Relaxed structures: CF on GeS

In the stack, the two sheets are strained by up to about 3% to share a cell.

The stack (C34F34Ge12S12), relaxed in r2SCAN+rVV10:
92
Lattice="9.243 0 0 -4.2627 10.564 0 0 0 22.8979" pbc="T T F"
Ge 2.719 1.778 6.999
Ge 7.341 1.778 6.999
Ge -1.782 5.3 6.999
Ge 2.839 5.3 6.999
Ge -1.663 8.821 6.999
Ge 2.959 8.821 6.998
S -0.23 3.502 7.301
S 4.391 3.502 7.301
S -0.111 7.024 7.301
S 4.511 7.023 7.302
S 0.009 10.545 7.302
S 4.63 10.545 7.302
S 2.022 1.741 9.308
S 6.643 1.743 9.308
S 2.141 5.264 9.31
S 6.764 5.263 9.309
S -2.36 8.785 9.31
S 2.262 8.784 9.308
Ge 0.346 0.018 9.609
Ge 4.969 0.017 9.606
Ge 0.464 3.537 9.605
Ge 5.087 3.541 9.606
Ge 0.583 7.061 9.607
Ge 5.206 7.06 9.609
F 4.212 0.378 12.664
F 6.683 0.999 12.659
F -0.094 1.62 12.659
F 2.373 2.241 12.659
F 4.84 2.859 12.663
F 7.309 3.484 12.658
F 0.534 4.107 12.663
F 3.002 4.728 12.659
F 5.47 5.348 12.659
F -1.305 5.97 12.659
F 1.164 6.59 12.662
F 3.629 7.213 12.66
F -3.144 7.835 12.66
F -0.678 8.456 12.659
F 1.789 9.076 12.66
F 4.257 9.696 12.661
F -2.516 10.319 12.659
C 4.213 0.377 14.042
C 6.681 0.997 14.037
C -0.094 1.619 14.038
C 2.373 2.241 14.037
C 4.841 2.861 14.042
C 7.309 3.483 14.035
C 0.534 4.105 14.043
C 3.002 4.726 14.036
C 5.469 5.347 14.038
C -1.305 5.969 14.036
C 1.162 6.59 14.041
C 3.629 7.212 14.037
C -3.146 7.833 14.039
C -0.678 8.455 14.037
C 1.789 9.076 14.038
C 4.257 9.697 14.038
C -2.517 10.319 14.037
C 0.311 0.171 14.521
C 2.779 0.793 14.522
C 5.246 1.414 14.524
C 7.715 2.035 14.52
C 0.939 2.657 14.522
C 3.407 3.278 14.521
C 5.875 3.899 14.521
C -0.9 4.522 14.521
C 1.568 5.143 14.523
C 4.035 5.764 14.521
C 6.503 6.385 14.521
C -0.272 7.007 14.521
C 2.196 7.628 14.522
C 4.663 8.25 14.522
C -2.112 8.871 14.521
C 0.356 9.493 14.522
C 2.824 10.114 14.521
F 0.312 0.171 15.898
F 2.777 0.792 15.898
F 5.247 1.413 15.9
F 7.713 2.035 15.897
F 0.939 2.655 15.899
F 3.406 3.278 15.897
F 5.876 3.899 15.898
F -0.901 4.521 15.898
F 1.569 5.142 15.9
F 4.035 5.763 15.898
F 6.503 6.384 15.898
F -0.274 7.006 15.898
F 2.195 7.628 15.898
F 4.664 8.249 15.898
F -2.111 8.871 15.897
F 0.357 9.491 15.899
F 2.823 10.114 15.898
